Relaxed point defects in PbS2 (I4/mcm)

Each is one defect in a periodic cell, named by the atoms that it adds and removes. Nearby atoms may have rearranged, and its site needn't be the most stable one. Unless it was free, the lattice is the bulk crystal's, which may come from another functional.

One interstitial H atom (HPb16S32, charge +1), loosely relaxed in r2SCAN:
49
Lattice="6.1527 6.1527 -7.552 6.1527 6.1527 7.552 6.1527 -6.1527 -7.552" pbc="T T T"
Pb 11.885 0.02 -13.239
S 12.988 2.322 -11.357
S 9.883 0.707 -11.257
Pb 9.147 -3.099 -9.457
Pb 12.198 -0.004 -9.454
Pb 15.24 3.064 -9.472
Pb 9.13 3.129 -9.419
S 6.851 -2.364 -7.566
S 9.968 -0.727 -7.627
S 8.474 0.705 -7.57
S 11.576 2.298 -7.605
S 13.013 3.786 -7.577
S 10.032 5.396 -7.57
S 16.075 5.43 -7.627
S 6.833 3.834 -7.485
Pb 6.052 0.017 -5.671
Pb 9.362 2.892 -5.686
Pb 12.286 6.152 -5.675
H 8.402 5.892 -5.395
S 8.651 5.583 -4.088
S 8.471 -0.76 -3.773
S 3.791 0.757 -3.799
S 13.039 2.331 -3.795
S 6.903 2.384 -3.812
S 5.399 3.802 -3.764
S 11.535 3.758 -3.79
S 10.095 7.02 -3.787
S 13.086 8.543 -3.802
S 5.373 -2.362 -3.749
S 9.927 0.708 -3.719
S 14.623 5.349 -3.75
Pb 6.152 -0.011 -1.929
Pb 9.191 2.912 -1.865
Pb 12.386 6.118 -1.882
S 11.558 2.313 -0.078
S 8.456 0.738 -0.048
S 5.42 2.331 0.035
S 6.861 3.817 0.021
S 9.963 5.432 -0.004
S 8.465 6.862 0.024
S 11.573 8.474 -0.033
S 2.359 0.643 0.14
Pb 3.166 3.118 1.851
Pb 9.206 3.19 1.885
Pb 6.171 6.103 1.89
Pb 9.236 9.117 1.857
S 8.51 5.422 3.729
S 5.433 3.823 3.783
Pb 6.227 6.088 5.673

One interstitial H atom (HPb16S32, charge -1), relaxed in r2SCAN:
49
Lattice="6.1527 6.1527 -7.552 6.1527 6.1527 7.552 6.1527 -6.1527 -7.552" pbc="T T T"
Pb 12.175 0.04 -13.225
S 13.014 2.363 -11.357
S 9.973 0.717 -11.331
Pb 9.175 -3.058 -9.432
Pb 15.368 3.09 -9.441
Pb 9.068 3.272 -9.4
S 9.934 -0.759 -7.609
S 11.565 2.373 -7.578
S 16.121 5.435 -7.575
S 6.9 -2.347 -7.523
S 8.481 0.71 -7.525
S 6.836 3.772 -7.463
S 13.017 3.842 -7.524
S 10.063 5.516 -7.313
Pb 12.207 0.116 -5.714
Pb 6.134 -0.002 -5.636
Pb 9.283 3.049 -5.627
Pb 12.289 6.198 -5.603
S 3.783 0.762 -3.922
S 5.409 -2.312 -3.786
S 8.463 -0.695 -3.781
S 9.924 0.767 -3.759
S 6.894 2.362 -3.765
S 13.07 2.39 -3.847
S 11.562 3.806 -3.775
S 14.7 5.371 -3.756
S 8.521 5.45 -3.756
S 5.409 3.801 -3.735
S 9.974 6.925 -3.716
S 13.098 8.555 -3.717
Pb 6.249 -0.004 -1.851
Pb 9.217 3.068 -1.884
Pb 6.181 6.175 -1.922
Pb 12.394 6.173 -1.859
H 2.189 -1.009 -1.797
S 9.996 5.466 -0.113
S 8.515 6.916 -0.102
S 8.463 0.703 -0.029
S 11.608 2.328 -0.023
S 5.473 2.385 0.019
S 6.915 3.869 0.028
S 11.553 8.451 -0.006
S 2.424 0.796 0.237
Pb 3.168 3.073 1.905
Pb 9.355 3.099 1.855
Pb 9.261 9.252 1.865
S 8.5 5.517 3.16
S 5.468 3.851 3.857
Pb 6.542 6.013 5.613

One interstitial P atom (PPb16S32, charge -1), loosely relaxed in r2SCAN:
49
Lattice="6.1527 6.1527 -7.552 6.1527 6.1527 7.552 6.1527 -6.1527 -7.552" pbc="T T T"
S 13.037 2.349 -11.431
S 9.922 0.822 -11.345
Pb 9.202 3.147 -9.455
Pb 9.273 -2.86 -9.329
Pb 12.452 0.177 -9.336
Pb 15.214 3.014 -9.274
S 10.121 -0.511 -7.725
S 8.617 0.903 -7.693
S 11.436 2.487 -7.593
S 6.809 3.836 -7.587
S 12.858 3.955 -7.557
S 15.932 5.299 -7.616
S 9.894 5.5 -7.486
S 7.468 -2.047 -7.066
Pb 12.396 0.177 -5.728
Pb 9.295 3.073 -5.665
Pb 12.218 6.08 -5.679
Pb 6.148 0.038 -5.615
Pb 6.167 6.057 -5.55
S 11.515 3.81 -3.99
S 5.404 -2.361 -3.91
S 13.004 2.392 -3.882
S 8.448 -0.73 -3.774
S 3.756 0.773 -3.81
S 8.494 5.379 -3.754
S 14.651 5.473 -3.778
S 9.873 0.766 -3.705
S 6.812 2.39 -3.721
S 5.339 3.833 -3.674
S 9.95 6.833 -3.669
S 13.015 8.561 -3.739
Pb 12.479 6.396 -1.954
Pb 6.122 -0.023 -1.928
Pb 8.941 2.955 -1.918
P 12.007 3.56 -0.657
S 8.289 0.587 -0.064
S 5.411 2.389 -0.089
S 10.516 4.952 -0.098
S 11.529 8.493 -0.082
S 6.851 3.882 -0.032
S 2.262 0.789 0.135
S 11.246 1.811 0.11
S 8.322 7.026 0.114
Pb 9.22 3.024 1.89
Pb 9.147 9.116 1.89
Pb 3.283 2.892 2.075
S 8.46 5.452 3.676
S 5.381 3.839 3.916
Pb 6.125 6.085 5.642

One interstitial P atom (PPb16S32, charge -3), loosely relaxed in r2SCAN:
49
Lattice="6.1527 6.1527 -7.552 6.1527 6.1527 7.552 6.1527 -6.1527 -7.552" pbc="T T T"
S 10.102 0.742 -11.373
S 13.133 1.999 -11.356
Pb 15.215 3.129 -9.577
Pb 9.253 -2.902 -9.394
Pb 8.994 2.695 -9.066
S 16.195 5.388 -7.77
S 11.616 2.224 -7.612
S 13.049 3.706 -7.596
S 6.911 -2.436 -7.508
S 9.896 5.273 -7.47
S 6.944 3.703 -7.443
S 9.891 -0.789 -7.319
S 8.414 0.625 -7.135
Pb 12.087 -0.087 -5.714
Pb 15.66 3.357 -5.705
Pb 12.154 6.109 -5.687
Pb 6.329 6.242 -5.669
Pb 9.073 -3.114 -5.51
Pb 5.994 -0.226 -5.541
Pb 9.419 2.892 -5.433
S 7.001 2.357 -3.85
S 5.659 3.948 -3.874
S 7.881 -1 -3.793
S 10.424 0.805 -3.778
S 8.668 5.239 -3.766
S 14.748 5.484 -3.82
S 12.863 8.289 -3.814
S 4.091 1.299 -3.698
S 13.283 2.556 -3.666
S 10.118 6.693 -3.747
S 4.616 -2.053 -3.582
S 11.779 3.941 -3.639
Pb 12.415 0.166 -2.001
Pb 6.455 6.203 -1.992
Pb 6.068 -0.231 -1.87
Pb 9.131 2.876 -1.88
Pb 12.204 6.105 -1.802
S 9.914 5.286 -0.268
S 8.639 6.9 -0.268
S 8.475 0.576 -0.127
S 11.626 2.244 -0.083
S 2.486 0.755 0.031
S 6.961 3.659 -0.002
S 11.524 8.508 -0.007
S 5.373 2.334 0.056
Pb 9.125 2.836 1.85
S 8.793 6.353 2.924
S 5.48 3.803 3.766
P 8.73 4.607 3.991

One interstitial Li atom (LiPb16S32, charge +1), loosely relaxed in r2SCAN:
49
Lattice="6.1527 6.1527 -7.552 6.1527 6.1527 7.552 6.1527 -6.1527 -7.552" pbc="T T T"
S 13.047 2.337 -11.374
S 9.956 0.734 -11.249
Pb 9.169 -2.857 -9.444
Pb 9.155 2.856 -9.417
S 6.881 -2.346 -7.57
S 9.963 -0.729 -7.631
S 8.491 0.723 -7.6
S 11.573 2.348 -7.582
S 13.031 3.816 -7.557
S 16.12 5.424 -7.632
S 6.865 3.793 -7.536
S 9.958 5.413 -7.35
Pb 6.114 -0.031 -5.678
Pb 12.272 0.034 -5.677
Pb 9.227 3.076 -5.663
Pb 6.118 6.117 -5.671
Pb 12.268 6.187 -5.668
S 3.798 0.745 -3.983
S 5.424 -2.354 -3.771
S 6.884 2.342 -3.773
S 13.025 2.366 -3.796
S 5.413 3.797 -3.752
S 11.55 3.822 -3.8
S 8.492 5.421 -3.809
S 9.953 6.886 -3.785
S 13.04 8.503 -3.763
S 8.51 -0.738 -3.727
S 9.96 0.736 -3.696
S 14.65 5.422 -3.732
Li 3.101 -0.003 -1.891
Pb 6.424 0 -1.882
Pb 12.101 -0.001 -1.884
Pb 9.17 3.148 -1.871
Pb 6.238 6.148 -1.884
Pb 12.26 6.154 -1.881
Pb 9.188 9.156 -1.889
S 8.501 0.729 -0.051
S 5.431 2.348 -0.007
S 11.573 2.342 -0.034
S 6.887 3.821 0.041
S 9.958 5.423 0.004
S 8.486 6.878 0.026
S 11.557 8.477 0.02
S 2.327 0.729 0.208
Pb 3.171 3.066 1.867
Pb 9.313 3.081 1.882
Pb 9.239 9.229 1.86
S 8.485 5.416 3.561
S 5.413 3.802 3.806

One interstitial Li atom (LiPb16S32, charge -1), relaxed in r2SCAN:
49
Lattice="6.1527 6.1527 -7.552 6.1527 6.1527 7.552 6.1527 -6.1527 -7.552" pbc="T T T"
Pb 12.233 0.1 -13.176
S 9.996 0.795 -11.306
S 13.035 2.409 -11.334
Pb 12.291 0.071 -9.489
Pb 9.207 -3.059 -9.426
Pb 15.35 3.1 -9.438
Pb 9.22 3.074 -8.617
S 16.163 5.436 -7.573
S 6.873 -2.268 -7.547
S 10.022 -0.698 -7.535
S 11.72 2.259 -7.491
S 6.755 3.909 -7.457
S 13.004 3.888 -7.542
S 8.429 0.621 -7.414
S 10.05 5.551 -7.437
Pb 6.02 -0.055 -5.634
Pb 12.386 6.215 -5.624
Pb 9.249 3.09 -5.34
S 5.384 -2.315 -3.76
S 8.517 -0.832 -3.791
S 9.972 0.646 -3.758
S 3.754 0.728 -3.776
S 6.757 2.285 -3.793
S 13.128 2.376 -3.778
S 5.345 3.8 -3.776
S 11.713 3.889 -3.759
S 14.718 5.447 -3.77
S 8.492 5.538 -3.793
S 9.951 7.012 -3.769
S 13.085 8.494 -3.781
Pb 9.214 3.086 -2.208
Pb 6.087 -0.047 -1.92
Pb 12.445 6.23 -1.914
S 8.415 0.598 -0.107
S 11.741 2.258 -0.088
S 6.725 3.922 -0.057
S 10.04 5.571 -0.131
S 2.309 0.724 0.026
S 5.453 2.285 -0.004
S 8.447 6.887 -0.008
S 11.609 8.446 0.001
Pb 9.242 3.094 0.998
Pb 3.138 3.083 1.885
Pb 6.172 6.11 1.943
Pb 9.282 9.234 1.871
Li 9.237 3.091 3.737
S 5.434 3.769 3.787
S 8.472 5.384 3.759
Pb 6.242 6.084 5.628

One interstitial Zn atom (Pb16S32Zn, charge +2), loosely relaxed in r2SCAN:
49
Lattice="6.1527 6.1527 -7.552 6.1527 6.1527 7.552 6.1527 -6.1527 -7.552" pbc="T T T"
Pb 12.269 -0.014 -13.205
S 9.918 0.704 -11.353
S 13.009 2.384 -11.235
Pb 9.124 -3.02 -9.431
Pb 8.856 2.57 -9.356
S 11.569 2.353 -7.555
S 6.881 3.763 -7.562
S 9.919 5.468 -7.649
S 6.847 -2.318 -7.546
S 10.004 -0.763 -7.515
S 13.017 3.833 -7.524
S 16.176 5.391 -7.517
S 8.491 0.632 -7.422
Pb 6.103 0.054 -5.668
Pb 12.211 0.063 -5.708
Pb 15.38 3.146 -5.718
Pb 12.304 6.121 -5.659
Pb 9.286 3.041 -5.649
S 5.396 -2.326 -3.9
S 8.551 -0.715 -3.837
S 9.98 0.784 -3.81
S 6.904 2.39 -3.849
S 5.413 3.816 -3.788
S 11.553 3.805 -3.76
S 8.501 5.425 -3.77
S 14.612 5.39 -3.85
S 13.008 8.496 -3.841
S 3.78 0.789 -3.746
S 13.037 2.362 -3.741
S 9.951 6.899 -3.734
Zn 4.191 -1.108 -2.296
Pb 12.291 0.038 -1.892
Pb 6.715 0.305 -1.85
Pb 9.271 3.223 -1.866
Pb 6.238 6.118 -1.9
Pb 12.187 6.056 -1.886
Pb 9.222 9.182 -1.885
S 2.293 0.765 -0.065
S 5.483 2.318 -0.034
S 11.548 2.358 -0.021
S 6.901 3.827 0.034
S 9.951 5.449 -0.019
S 8.471 6.892 -0.042
S 11.559 8.461 0.001
S 8.582 0.711 0.124
Pb 3.193 3.049 1.877
Pb 9.21 3.081 1.882
S 5.387 3.796 3.766
S 8.465 5.434 3.775

One interstitial Zn atom (Pb16S32Zn), loosely relaxed in r2SCAN:
49
Lattice="6.1527 6.1527 -7.552 6.1527 6.1527 7.552 6.1527 -6.1527 -7.552" pbc="T T T"
Pb 12.231 -0.007 -13.243
S 9.985 0.699 -11.402
S 13.011 2.38 -11.398
Pb 9.337 -2.856 -9.513
Pb 8.918 2.827 -9.529
S 9.979 5.398 -7.754
S 6.822 3.763 -7.627
S 6.888 -2.34 -7.46
S 9.966 -0.709 -7.475
S 11.596 2.335 -7.462
S 8.479 0.721 -7.427
S 13.057 3.796 -7.414
S 16.077 5.408 -7.445
Pb 9.21 -3.033 -5.716
Pb 9.336 3.037 -5.707
Pb 15.323 3.062 -5.661
Pb 12.307 6.143 -5.701
Pb 6.122 -0.026 -5.624
Pb 12.276 0.039 -5.639
S 8.524 -0.752 -3.883
S 9.932 0.762 -3.852
S 14.612 5.456 -3.877
S 13.076 2.294 -3.757
S 11.614 3.767 -3.806
S 5.406 -2.293 -3.749
S 7.122 2.565 -3.747
S 5.643 4.016 -3.724
S 8.501 5.43 -3.655
S 12.78 8.286 -3.714
S 4.307 1.208 -3.637
S 9.962 6.856 -3.628
Zn 3.101 -0.046 -2.351
Pb 6.419 0.285 -1.971
Pb 9.245 3.196 -1.877
Pb 12.19 6.126 -1.874
Pb 6.299 6.158 -1.887
Pb 9.128 9.112 -1.892
S 2.321 0.727 -0.185
S 5.459 2.39 -0.091
S 6.917 3.857 -0.021
S 11.514 8.451 -0.036
S 8.52 0.77 0.148
S 11.571 2.359 0.083
S 9.966 5.426 0.082
S 8.491 6.869 0.105
Pb 9.385 3.102 1.911
S 5.163 3.598 3.85
S 8.004 4.949 3.86
Pb 5.942 5.921 5.586

One interstitial Zn atom (Pb16S32Zn, charge +1, atomic moments summing to 0.6 μB), relaxed in r2SCAN:
49
Lattice="6.1527 6.1527 -7.552 6.1527 6.1527 7.552 6.1527 -6.1527 -7.552" pbc="T T T"
Pb 12.276 0 -13.218
S 9.928 0.709 -11.338
S 13.063 2.302 -11.322
Pb 9.129 -3.018 -9.429
Pb 8.871 2.587 -9.377
S 11.563 2.362 -7.558
S 6.881 3.761 -7.561
S 9.869 5.487 -7.596
S 6.847 -2.299 -7.547
S 10.006 -0.789 -7.512
S 13.026 3.827 -7.528
S 16.167 5.38 -7.497
S 8.521 0.643 -7.413
Pb 6.118 0.009 -5.663
Pb 12.212 0.063 -5.702
Pb 9.282 3.05 -5.656
Pb 15.37 3.14 -5.72
Pb 12.31 6.115 -5.685
S 5.459 -2.341 -3.895
S 8.548 -0.718 -3.86
S 6.888 2.379 -3.851
S 3.75 0.803 -3.755
S 9.988 0.771 -3.817
S 5.409 3.824 -3.79
S 11.555 3.827 -3.753
S 8.508 5.4 -3.759
S 14.618 5.395 -3.831
S 12.981 8.478 -3.848
S 13.021 2.368 -3.733
S 9.964 6.875 -3.737
Zn 4.2 -1.097 -2.275
Pb 12.286 0.054 -1.888
Pb 6.701 0.301 -1.859
Pb 9.26 3.197 -1.867
Pb 6.232 6.137 -1.919
Pb 12.209 6.069 -1.884
Pb 9.209 9.177 -1.898
S 5.487 2.31 -0.053
S 8.474 6.901 -0.055
S 2.26 0.81 -0.021
S 11.541 2.379 -0.01
S 6.909 3.82 0.015
S 9.937 5.438 -0.032
S 11.549 8.467 -0.004
S 8.605 0.734 0.159
Pb 3.161 3.051 1.886
Pb 9.238 3.087 1.923
S 5.387 3.807 3.76
S 8.437 5.449 3.773

One interstitial Ni atom (NiPb16S32, charge +2), relaxed in r2SCAN:
49
Lattice="6.1527 6.1527 -7.552 6.1527 6.1527 7.552 6.1527 -6.1527 -7.552" pbc="T T T"
Pb 12.297 0.092 -13.216
S 9.952 0.979 -11.301
S 12.897 2.419 -11.329
Pb 9.207 -3.07 -9.384
Pb 15.341 3.099 -9.431
Pb 9.17 3.081 -8.748
S 16.176 5.464 -7.599
S 6.88 -2.283 -7.549
S 10.034 -0.701 -7.535
S 11.673 2.308 -7.492
S 13.018 3.875 -7.528
S 10.028 5.526 -7.471
S 8.45 0.627 -7.422
S 6.77 3.88 -7.436
Pb 6.006 0.004 -5.674
Pb 12.266 0.004 -5.653
Pb 12.356 6.147 -5.647
Pb 9.319 3.088 -5.476
Ni 3.082 -3.06 -3.776
S 5.219 -2.351 -3.767
S 8.51 -0.822 -3.802
S 3.746 0.582 -3.769
S 6.863 2.392 -3.806
S 13.12 2.366 -3.791
S 5.351 3.813 -3.763
S 11.602 3.782 -3.751
S 8.545 5.483 -3.805
S 14.724 5.588 -3.782
S 13.247 8.532 -3.783
S 9.917 0.701 -3.746
S 9.964 6.99 -3.75
Pb 9.098 3.097 -2.07
Pb 6.091 -0.01 -1.896
Pb 12.44 6.138 -1.882
Pb 6.231 6.215 -1.899
S 8.435 0.637 -0.091
S 11.7 2.296 -0.11
S 6.796 3.865 -0.072
S 10.013 5.535 -0.119
S 2.303 0.716 0.038
S 5.449 2.301 -0.038
S 8.446 6.88 -0.014
S 11.589 8.46 0.004
Pb 9.27 3.081 1.196
Pb 9.314 9.256 1.835
Pb 3.188 3.083 1.88
S 8.508 5.2 3.745
S 5.569 3.762 3.777
Pb 6.206 6.123 5.658

One interstitial Ni atom (NiPb16S32, charge +4), loosely relaxed in r2SCAN:
49
Lattice="6.1527 6.1527 -7.552 6.1527 6.1527 7.552 6.1527 -6.1527 -7.552" pbc="T T T"
Pb 12.286 0.138 -13.21
S 12.902 2.41 -11.334
S 9.936 0.968 -11.246
Pb 9.144 -3.031 -9.385
Pb 15.255 3.079 -9.447
Pb 9.285 3.07 -8.751
S 16.185 5.46 -7.587
S 6.866 -2.296 -7.517
S 10.035 -0.676 -7.536
S 8.467 0.656 -7.455
S 11.671 2.326 -7.459
S 6.823 3.839 -7.52
S 13.043 3.849 -7.486
S 10.011 5.532 -7.476
Pb 6.07 -0.05 -5.669
Pb 12.232 0.07 -5.631
Pb 12.361 6.071 -5.645
Pb 9.152 3.072 -5.46
Ni 3.077 -3.06 -3.772
S 5.232 -2.364 -3.768
S 8.498 -0.809 -3.796
S 3.774 0.563 -3.825
S 9.922 0.683 -3.759
S 6.85 2.397 -3.756
S 13.129 2.378 -3.82
S 11.616 3.785 -3.794
S 8.537 5.507 -3.797
S 9.979 6.983 -3.761
S 13.231 8.538 -3.779
S 5.34 3.807 -3.743
S 14.693 5.615 -3.724
Pb 9.258 3.098 -2.087
Pb 6.099 0.078 -1.904
Pb 6.245 6.141 -1.904
Pb 12.4 6.189 -1.885
S 8.462 0.636 -0.086
S 5.432 2.327 -0.082
S 6.811 3.842 -0.111
S 10.001 5.506 -0.095
S 2.293 0.715 0.022
S 11.645 2.333 -0.032
S 8.447 6.856 -0.012
S 11.602 8.47 -0.034
Pb 9.16 3.085 1.209
Pb 9.365 9.211 1.825
Pb 3.264 3.123 1.889
S 8.518 5.217 3.704
S 5.569 3.772 3.788
Pb 6.198 6.066 5.665

One interstitial Ni atom (NiPb16S32, charge +1, atomic moments summing to 0.9 μB), loosely relaxed in r2SCAN:
49
Lattice="6.1527 6.1527 -7.552 6.1527 6.1527 7.552 6.1527 -6.1527 -7.552" pbc="T T T"
Pb 12.265 0.011 -13.185
S 9.946 0.725 -11.386
S 12.994 2.4 -11.266
Pb 9.144 -3.078 -9.434
Pb 8.983 2.716 -9.352
S 9.958 5.432 -7.832
S 6.894 3.793 -7.576
S 6.856 -2.322 -7.513
S 10.002 -0.756 -7.467
S 11.593 2.336 -7.509
S 13.04 3.811 -7.471
S 16.154 5.405 -7.468
S 8.497 0.65 -7.398
Pb 6.14 0.023 -5.671
Pb 12.183 0.03 -5.672
Pb 15.413 3.171 -5.709
Pb 12.276 6.141 -5.663
Pb 9.283 3.053 -5.648
S 5.349 -2.263 -3.89
S 8.517 -0.733 -3.886
S 14.622 5.426 -3.872
S 9.944 0.764 -3.85
S 6.894 2.379 -3.834
S 5.413 3.821 -3.78
S 13.008 8.507 -3.83
S 3.762 0.764 -3.684
S 13.034 2.35 -3.736
S 11.558 3.803 -3.728
S 8.505 5.421 -3.721
S 9.957 6.892 -3.691
Ni 4.185 -1.095 -2.455
Pb 9.215 3.17 -1.866
Pb 6.238 6.142 -1.883
Pb 12.255 6.11 -1.891
Pb 9.195 9.186 -1.902
Pb 6.566 0.17 -1.83
S 2.321 0.737 -0.097
S 5.457 2.308 -0.074
S 9.967 5.439 -0.079
S 8.489 6.885 -0.059
S 11.558 2.354 0.018
S 6.876 3.817 -0.006
S 11.57 8.492 -0.033
S 8.556 0.72 0.17
Pb 9.257 3.045 1.887
Pb 3.128 3.061 1.884
S 5.378 3.8 3.77
S 8.47 5.437 3.841
Pb 6.192 6.181 5.679

One interstitial Ni atom (NiPb16S32, charge +3, atomic moments summing to 0.8 μB), relaxed in r2SCAN:
49
Lattice="6.1527 6.1527 -7.552 6.1527 6.1527 7.552 6.1527 -6.1527 -7.552" pbc="T T T"
Pb 12.302 0.084 -13.21
S 9.95 0.966 -11.292
S 12.903 2.409 -11.331
Pb 9.191 -3.059 -9.385
Pb 15.322 3.095 -9.437
Pb 9.2 3.074 -8.75
S 16.176 5.469 -7.59
S 6.877 -2.295 -7.545
S 10.029 -0.694 -7.546
S 11.653 2.327 -7.493
S 6.801 3.858 -7.479
S 13.024 3.862 -7.52
S 10.019 5.519 -7.482
S 8.46 0.646 -7.441
Pb 6.033 0.011 -5.666
Pb 12.255 0.018 -5.649
Pb 12.356 6.125 -5.647
Pb 9.303 3.083 -5.465
Ni 3.081 -3.064 -3.775
S 5.232 -2.36 -3.771
S 8.504 -0.811 -3.801
S 3.763 0.57 -3.785
S 9.927 0.69 -3.751
S 6.86 2.392 -3.796
S 13.123 2.371 -3.798
S 5.348 3.809 -3.758
S 11.607 3.784 -3.76
S 8.539 5.492 -3.801
S 14.706 5.599 -3.768
S 9.974 6.983 -3.751
S 13.235 8.534 -3.779
Pb 9.126 3.082 -2.083
Pb 6.106 0.022 -1.903
Pb 12.429 6.139 -1.887
Pb 6.223 6.192 -1.902
S 8.447 0.649 -0.077
S 11.667 2.318 -0.071
S 6.819 3.846 -0.07
S 10.006 5.524 -0.105
S 2.3 0.711 0.033
S 5.444 2.316 -0.042
S 8.446 6.876 -0.007
S 11.59 8.472 -0.003
Pb 9.249 3.086 1.2
Pb 9.314 9.258 1.836
Pb 3.194 3.098 1.887
S 8.512 5.209 3.738
S 5.567 3.768 3.779
Pb 6.182 6.121 5.657

One interstitial Ni atom (NiPb40S80), relaxed in r2SCAN:
121
Lattice="0 0 15.1039 -12.3053 -6.1527 7.552 6.1527 -12.3053 7.552" pbc="T T T"
Pb 0.001 -0.005 1.87
S 0.749 -3.815 3.771
S -0.72 -2.357 3.778
Pb 0.009 -6.172 5.68
Pb -3.044 -3.03 5.68
S -8.491 -6.881 7.224
S 0.742 -8.518 7.54
S -9.971 -5.413 7.476
S 2.333 -5.44 7.547
S 0.742 -2.332 7.54
S -0.728 -9.976 7.563
S -2.306 -6.92 7.624
S -6.862 -3.825 7.551
S -0.724 -3.793 7.567
S -3.691 -5.394 7.744
Pb 0.008 -12.309 9.445
Pb -9.22 -9.278 9.431
Pb -6.118 -6.165 9.433
Pb -3.071 -9.261 9.46
Pb 3.09 -9.235 9.45
Pb 0.003 -6.187 9.451
Pb -3.024 -3.061 9.483
S -0.734 -14.644 11.33
S -3.801 -13.052 11.347
S 2.374 -13.046 11.344
S -8.51 -11.575 11.322
S -2.335 -11.591 11.332
S 3.826 -11.569 11.319
S -5.421 -9.976 11.337
S 0.742 -9.977 11.344
S -6.88 -8.508 11.33
S -9.957 -6.899 11.33
S -3.813 -6.895 11.339
S 2.349 -6.902 11.338
S -8.495 -5.433 11.307
S -2.33 -5.449 11.344
S -5.415 -3.832 11.314
S 0.699 -3.842 11.313
S -0.717 -8.509 11.352
S -0.717 -2.336 11.352
Pb -3.089 -15.411 13.215
Pb -6.148 -12.316 13.23
Pb -0.01 -12.33 13.222
Pb -3.088 -9.258 13.223
Pb -9.222 -9.22 13.221
Pb 3.081 -9.245 13.227
Pb -12.279 -6.154 13.208
Pb -6.156 -6.164 13.216
Pb -0.052 -6.202 13.241
Pb -3.062 -3.069 13.226
S -6.887 -16.108 15.135
S 0.752 -14.662 15.118
S -5.433 -14.635 15.111
S -8.497 -13.043 15.098
S -2.329 -13.048 15.108
S 3.812 -13.027 15.098
S -3.8 -11.592 15.111
S 2.34 -11.573 15.105
S -6.885 -9.972 15.117
S -0.743 -9.991 15.122
S -5.423 -8.505 15.099
S 0.706 -8.512 15.111
S -8.485 -6.89 15.106
S -2.35 -6.905 15.092
S -9.952 -5.429 15.101
S -3.796 -5.425 15.089
S -6.883 -3.804 15.11
S -0.723 -3.829 15.128
S 0.746 -2.369 15.085
S 2.313 -5.543 15.288
Pb -3.059 -15.396 16.976
Pb -6.128 -12.31 16.997
Pb 0.003 -12.322 17.002
Pb 6.131 -12.282 16.975
Pb -9.238 -9.269 16.988
Pb -3.087 -9.284 17.005
Pb 3.081 -9.256 17.01
Pb -0.029 -6.205 17.037
Pb -6.107 -6.141 16.986
Pb -3.053 -3.072 16.988
S -6.985 -8.408 18.695
S -8.477 -11.606 18.825
S -3.779 -6.916 18.84
S -5.406 -16.119 18.861
S -6.869 -14.655 18.886
S -0.726 -14.671 18.877
S -3.808 -13.047 18.894
S 2.347 -13.031 18.912
S -2.352 -11.577 18.885
S 3.816 -11.574 18.881
S 0.735 -9.972 18.887
S -5.476 -9.9 18.94
S -0.748 -8.528 18.9
S -10.006 -6.86 18.901
S 2.345 -6.901 18.909
S -8.507 -5.367 18.89
S -2.354 -5.413 18.879
S -5.388 -3.763 18.863
Ni -8.131 -7.247 20.146
Pb -3.063 -15.397 20.765
Pb -6.13 -12.293 20.771
Pb 0.022 -12.308 20.776
Pb -9.354 -9.536 20.832
Pb -3.102 -9.25 20.777
Pb 3.086 -9.249 20.784
Pb -12.267 -6.143 20.771
Pb -5.848 -6.024 20.826
S 0.74 -14.652 22.644
S -6.868 -16.131 22.673
S -5.412 -14.659 22.651
S -8.47 -13.086 22.722
S -2.336 -13.05 22.654
S 3.819 -13.05 22.66
S -3.799 -11.588 22.67
S 2.355 -11.587 22.678
S -6.853 -9.993 22.713
S -5.39 -8.529 22.704
Pb -3.089 -15.348 24.523
Pb -6.134 -12.316 24.565
S -5.429 -16.109 26.44
S -6.899 -14.65 26.455

One interstitial Fe atom (FePb16S32, charge +2, atomic moments summing to 3.6 μB), loosely relaxed in r2SCAN:
49
Lattice="6.1527 6.1527 -7.552 6.1527 6.1527 7.552 6.1527 -6.1527 -7.552" pbc="T T T"
Pb 12.268 -0.021 -13.177
S 9.935 0.704 -11.386
S 13.011 2.376 -11.246
Pb 9.108 -3.034 -9.443
Pb 8.88 2.645 -9.375
S 9.922 5.45 -7.727
S 6.884 3.778 -7.573
S 6.864 -2.337 -7.538
S 9.985 -0.774 -7.492
S 11.57 2.351 -7.515
S 13.028 3.82 -7.493
S 16.168 5.402 -7.497
S 8.497 0.646 -7.39
Pb 6.131 0.049 -5.679
Pb 12.188 0.057 -5.678
Pb 15.362 3.147 -5.718
Pb 12.32 6.083 -5.656
Pb 9.326 3.038 -5.633
S 5.414 -2.328 -3.909
S 8.536 -0.717 -3.859
S 14.612 5.405 -3.857
S 3.773 0.781 -3.76
S 9.973 0.773 -3.818
S 6.895 2.385 -3.84
S 5.417 3.826 -3.773
S 11.562 3.809 -3.751
S 13.004 8.497 -3.835
S 13.032 2.353 -3.745
S 8.497 5.435 -3.729
S 9.949 6.905 -3.701
Fe 4.176 -1.092 -2.395
Pb 12.3 0.059 -1.869
Pb 6.646 0.281 -1.87
Pb 9.26 3.229 -1.871
Pb 6.235 6.129 -1.874
Pb 12.206 6.074 -1.894
Pb 9.209 9.17 -1.895
S 2.31 0.761 -0.067
S 5.471 2.323 -0.049
S 11.555 2.352 -0.012
S 6.901 3.821 0.027
S 9.959 5.444 -0.036
S 8.485 6.895 -0.041
S 11.565 8.472 -0.011
S 8.57 0.716 0.165
Pb 3.173 3.029 1.879
Pb 9.229 3.07 1.88
S 5.386 3.799 3.77
S 8.462 5.443 3.757
